Relaxed structures: F-43m ZnS(111)B on P-3m1 Er2O2Se(0001)

4 cells of ZnS(111)B on 4 of Er2O2Se(0001), with [1-10] along [11-20]; the film is strained by −0.8% and −0.8% in the plane and +0.5% along its normal. The learned potential PET-MAD placed the film on the substrate, for up to three pairs of terminations. DFT then relaxed up to 6 Å on each side of the interface, with the rest of the substrate held and the rest of the film rigid, and the same atoms of each slab alone.

The interface (24 Er, 24 O, 32 S, 12 Se and 32 Zn atoms), relaxed in r2SCAN+rVV10:
124
Lattice="7.5344 0 0 -3.7672 6.5249 0 0 0 57.6" pbc="T T F"
O 0 2.175 7.117
O 3.767 2.175 7.117
O -1.883 5.437 7.117
O 1.884 5.437 7.117
Er 1.882 1.087 7.701
Er 5.65 1.087 7.701
Er -0.001 4.349 7.701
Er 3.766 4.349 7.701
Se 0 0.002 9.705
Se 3.767 0.002 9.705
Se -1.884 3.264 9.705
Se 1.883 3.264 9.705
Er -0.004 2.174 11.708
Er 3.764 2.174 11.708
Er -1.887 5.436 11.708
Er 1.88 5.436 11.708
O 1.884 1.087 12.3
O 5.651 1.087 12.3
O 0 4.35 12.3
O 3.767 4.35 12.3
O 0 2.175 13.984
O 3.767 2.175 13.984
O -1.884 5.438 13.984
O 1.884 5.438 13.984
Er 1.884 1.087 14.541
Er 5.651 1.087 14.541
Er 0 4.35 14.541
Er 3.767 4.35 14.541
Se 0 0 16.498
Se 3.767 0 16.498
Se -1.884 3.263 16.498
Se 1.884 3.263 16.498
Er 0 2.175 18.455
Er 3.767 2.175 18.455
Er -1.884 5.438 18.455
Er 1.884 5.438 18.455
O 1.884 1.087 19.012
O 5.651 1.087 19.012
O 0 4.35 19.012
O 3.767 4.35 19.012
O 0 2.175 20.695
O 3.767 2.175 20.695
O -1.884 5.438 20.695
O 1.884 5.438 20.695
Er 1.89 1.091 21.248
Er 5.645 1.091 21.248
Er 3.767 4.343 21.248
Er 0 4.35 21.262
Se 0 0 23.187
Se 3.767 0.006 23.221
Se 1.889 3.26 23.22
Se 5.646 3.26 23.221
Er 0 2.097 25.141
Er -1.951 5.476 25.142
Er 1.952 5.476 25.141
Er 3.768 2.175 25.268
O 1.857 1.072 25.683
O 5.678 1.072 25.683
O 0.001 4.35 25.7
O 3.768 4.381 25.683
Zn 0.001 4.349 27.564
S 3.768 2.174 28.29
S 0.001 2.191 28.413
S -1.869 5.429 28.413
S 1.871 5.429 28.413
Zn 0.001 -0.001 29.198
Zn 3.768 0.124 29.273
Zn 1.992 3.2 29.273
Zn 5.544 3.2 29.273
S -3.766 6.524 31.529
S 3.769 0.006 31.584
S 1.891 3.258 31.585
S 5.647 3.259 31.584
Zn 1.88 1.084 32.364
Zn 5.657 1.084 32.364
Zn 0.002 4.349 32.352
Zn 3.769 4.354 32.364
S 1.885 1.087 34.685
S 5.652 1.087 34.685
S 0.001 4.349 34.685
S 3.768 4.349 34.685
Zn 0.001 2.173 35.478
Zn 3.769 2.173 35.478
Zn -1.882 5.436 35.478
Zn 1.885 5.436 35.478
S 0.001 2.174 37.802
S 3.768 2.174 37.802
S -1.882 5.436 37.802
S 1.885 5.436 37.802
Zn -1.882 3.261 38.596
Zn 1.885 3.261 38.596
Zn -3.766 6.523 38.596
Zn 0.001 6.523 38.596
S -1.882 3.262 40.92
S 1.885 3.262 40.92
S -3.766 6.524 40.92
S 0.001 6.524 40.92
Zn 1.885 1.086 41.713
Zn 5.652 1.086 41.713
Zn 0.001 4.348 41.713
Zn 3.769 4.348 41.713
S 1.885 1.087 44.038
S 5.652 1.087 44.038
S 0.001 4.349 44.038
S 3.768 4.349 44.038
Zn 0.001 2.173 44.831
Zn 3.769 2.173 44.831
Zn -1.882 5.436 44.831
Zn 1.885 5.436 44.831
S 3.767 2.184 47.144
S -1.89 5.435 47.144
S 1.89 5.436 47.144
S 0 2.175 47.169
Zn 3.767 0.003 47.889
Zn 1.896 3.272 47.992
Zn 5.638 3.271 47.993
Zn 3.767 6.51 47.994
S 3.764 0.006 50.265
S 2.033 3.356 50.313
S 5.494 3.355 50.313
S 3.762 6.354 50.315
Zn 1.763 1.16 50.417
Zn 5.764 1.161 50.418
Zn -0.004 4.221 50.418

The strained slab of F-43m ZnS(111)B alone (32 S and 32 Zn atoms), relaxed in r2SCAN+rVV10:
64
Lattice="7.5344 0 0 -3.7672 6.5249 0 0 0 36" pbc="T T F"
Zn 0.002 4.351 6.582
S 3.771 2.176 7.32
S 0.004 2.241 7.408
S -1.824 5.406 7.409
S 1.829 5.406 7.407
Zn 0.002 0.001 8.071
Zn 3.77 0.153 8.322
Zn 2.019 3.188 8.322
Zn 5.523 3.187 8.323
S -3.764 6.524 10.446
S 3.771 0.003 10.618
S 1.89 3.26 10.618
S 5.651 3.26 10.619
Zn 1.866 1.075 11.363
Zn 5.675 1.074 11.363
Zn 0.003 4.349 11.367
Zn 3.771 4.373 11.363
S 1.887 1.084 13.688
S 5.654 1.084 13.688
S 0.004 4.346 13.688
S 3.771 4.346 13.688
Zn 0.004 2.171 14.481
Zn 3.771 2.171 14.481
Zn -1.88 5.433 14.481
Zn 1.887 5.433 14.481
S 0.004 2.171 16.805
S 3.771 2.171 16.805
S -1.88 5.434 16.805
S 1.887 5.434 16.805
Zn -1.88 3.258 17.599
Zn 1.887 3.258 17.599
Zn -3.764 6.521 17.599
Zn 0.004 6.521 17.599
S -1.88 3.259 19.923
S 1.887 3.259 19.923
S -3.764 6.521 19.923
S 0.004 6.521 19.923
Zn 1.887 1.083 20.716
Zn 5.654 1.083 20.716
Zn 0.004 4.346 20.716
Zn 3.771 4.346 20.716
S 1.887 1.084 23.04
S 5.654 1.084 23.04
S 0.004 4.346 23.04
S 3.771 4.346 23.04
Zn 0.004 2.171 23.834
Zn 3.771 2.171 23.834
Zn -1.88 5.433 23.834
Zn 1.887 5.433 23.834
S 3.769 2.182 26.146
S -1.888 5.433 26.147
S 1.892 5.433 26.147
S 0.003 2.173 26.172
Zn 3.77 0 26.891
Zn 1.899 3.27 26.995
Zn 5.641 3.269 26.995
Zn 3.77 6.508 26.997
S 3.766 0.003 29.267
S 2.035 3.353 29.316
S 5.497 3.353 29.316
S 3.764 6.351 29.318
Zn 1.765 1.157 29.42
Zn 5.766 1.158 29.421
Zn -0.002 4.218 29.42

The interface (24 Er, 24 O, 32 S, 12 Se and 32 Zn atoms), relaxed in r2SCAN+rVV10:
124
Lattice="7.5344 0 0 -3.7672 6.5249 0 0 0 60.48" pbc="T T F"
O 0 2.175 7.458
O 3.767 2.175 7.458
O -1.883 5.437 7.458
O 1.884 5.437 7.458
Er 1.882 1.087 8.042
Er 5.65 1.087 8.042
Er -0.001 4.349 8.042
Er 3.766 4.349 8.042
Se 0 0.002 10.046
Se 3.767 0.002 10.046
Se -1.884 3.264 10.046
Se 1.883 3.264 10.046
Er -0.004 2.174 12.049
Er 3.764 2.174 12.049
Er -1.887 5.436 12.049
Er 1.88 5.436 12.049
O 1.884 1.087 12.641
O 5.651 1.087 12.641
O 0 4.35 12.641
O 3.767 4.35 12.641
O 0 2.175 14.325
O 3.767 2.175 14.325
O -1.884 5.438 14.325
O 1.884 5.438 14.325
Er 1.884 1.087 14.882
Er 5.651 1.087 14.882
Er 0 4.35 14.882
Er 3.767 4.35 14.882
Se 0 0 16.839
Se 3.767 0 16.839
Se -1.884 3.263 16.839
Se 1.884 3.263 16.839
Er 0 2.175 18.796
Er 3.767 2.175 18.796
Er -1.884 5.438 18.796
Er 1.884 5.438 18.796
O 1.884 1.087 19.353
O 5.651 1.087 19.353
O 0 4.35 19.353
O 3.767 4.35 19.353
O 0 2.175 21.037
O 3.767 2.175 21.037
O -1.884 5.438 21.037
O 1.884 5.438 21.037
Er 1.885 1.087 21.6
Er 5.652 1.087 21.594
Er 0.001 4.349 21.601
Er 3.768 4.349 21.6
Se 3.779 0.009 23.559
Se 7.519 0.01 23.559
Se 5.649 3.249 23.559
Se 1.882 3.264 23.592
Er -1.89 5.442 25.46
Er -0.009 2.178 25.589
Er 3.764 2.178 25.588
Er 1.877 5.446 25.588
O 1.879 1.049 26.1
O 5.646 1.092 26.071
O -0.042 4.376 26.101
O 3.799 4.375 26.101
S -0.048 2.155 28.578
S 3.824 2.155 28.578
S 1.889 5.508 28.578
Zn 5.655 1.098 29.468
Zn 1.888 1.468 29.453
Zn 0.327 4.174 29.453
Zn 3.453 4.176 29.452
S 1.891 1.078 31.744
S -0.008 4.367 31.744
S 3.791 4.368 31.743
S 5.658 1.096 31.797
Zn -0.003 0.014 32.559
Zn 3.784 0.014 32.559
Zn -1.876 3.26 32.559
Zn 1.892 3.271 32.562
S 0.005 0.005 34.883
S 3.772 0.005 34.883
S -1.879 3.268 34.883
S 1.889 3.268 34.883
Zn 0.006 2.18 35.676
Zn 3.773 2.18 35.676
Zn -1.878 5.442 35.676
Zn 1.889 5.442 35.676
S 0.005 2.18 38
S 3.772 2.18 38
S -1.879 5.443 38
S 1.889 5.443 38
Zn 1.889 1.092 38.793
Zn 5.657 1.092 38.793
Zn 0.006 4.355 38.793
Zn 3.773 4.355 38.793
S 1.889 1.093 41.118
S 5.656 1.093 41.118
S 0.005 4.355 41.118
S 3.772 4.355 41.118
Zn 0.006 0.005 41.911
Zn 3.773 0.005 41.911
Zn -1.878 3.267 41.911
Zn 1.889 3.267 41.911
S 0.005 0.005 44.235
S 3.772 0.005 44.235
S -1.879 3.268 44.235
S 1.889 3.268 44.235
Zn 0.006 2.18 45.028
Zn 3.773 2.18 45.028
Zn -1.878 5.442 45.028
Zn 1.889 5.442 45.028
S 1.883 5.443 47.301
S 0.073 2.14 47.367
S 3.701 2.14 47.367
S -1.882 5.524 47.368
Zn 5.655 1.108 48.014
Zn -0.012 4.348 48.018
Zn 3.78 4.349 48.017
Zn 1.887 1.093 48.519
S 5.652 1.087 50.319
S 0.005 4.359 50.322
S 3.755 4.359 50.321
Zn -1.886 3.271 50.553
S 1.884 1.093 50.965
Zn 0.223 6.406 51.446
Zn 1.88 3.535 51.462
Zn 3.538 6.399 51.452
S 1.879 5.45 52.897

The strained slab of F-43m ZnS(111)B alone (32 S and 32 Zn atoms), relaxed in r2SCAN+rVV10:
64
Lattice="7.5344 0 0 -3.7672 6.5249 0 0 0 38.4" pbc="T T F"
S -0.032 2.156 7.013
S 3.819 2.155 7.013
S 1.895 5.492 7.013
Zn 5.661 1.093 7.926
Zn 1.893 1.539 7.97
Zn 0.398 4.131 7.97
Zn 3.39 4.131 7.97
S 1.896 1.069 10.236
S -0.004 4.361 10.237
S 3.797 4.361 10.236
S 5.664 1.089 10.265
Zn -0.005 0.011 11.037
Zn 3.798 0.012 11.037
Zn -1.871 3.243 11.037
Zn 1.897 3.264 11.048
S -1.866 3.258 13.362
S 1.901 3.258 13.362
S -3.75 6.521 13.362
S 0.018 6.521 13.362
Zn 0.018 2.171 14.155
Zn 3.786 2.171 14.155
Zn -1.865 5.433 14.155
Zn 1.902 5.433 14.155
S 0.018 2.171 16.479
S 3.785 2.171 16.479
S -1.866 5.433 16.479
S 1.901 5.433 16.479
Zn 1.902 1.083 17.272
Zn 5.669 1.083 17.272
Zn 0.018 4.346 17.272
Zn 3.786 4.346 17.272
S 1.901 1.083 19.597
S 5.668 1.083 19.597
S 0.018 4.346 19.597
S 3.785 4.346 19.597
Zn -1.865 3.258 20.39
Zn 1.902 3.258 20.39
Zn -3.749 6.521 20.39
Zn 0.018 6.521 20.39
S -1.866 3.258 22.714
S 1.901 3.258 22.714
S -3.75 6.521 22.714
S 0.018 6.521 22.714
Zn 0.018 2.171 23.508
Zn 3.786 2.171 23.508
Zn -1.865 5.433 23.508
Zn 1.902 5.433 23.508
S 0.086 2.131 25.846
S 3.713 2.131 25.846
S 1.896 5.433 25.78
S -1.87 5.515 25.847
Zn 5.667 1.099 26.493
Zn 0 4.338 26.497
Zn 3.793 4.34 26.496
Zn 1.899 1.084 26.998
S 5.665 1.078 28.798
S 3.767 4.349 28.8
S 0.017 4.35 28.801
Zn -1.874 3.261 29.032
S 1.896 1.084 29.444
Zn 1.893 3.525 29.941
Zn 0.236 6.397 29.925
Zn 3.55 6.39 29.931
S 1.891 5.441 31.376
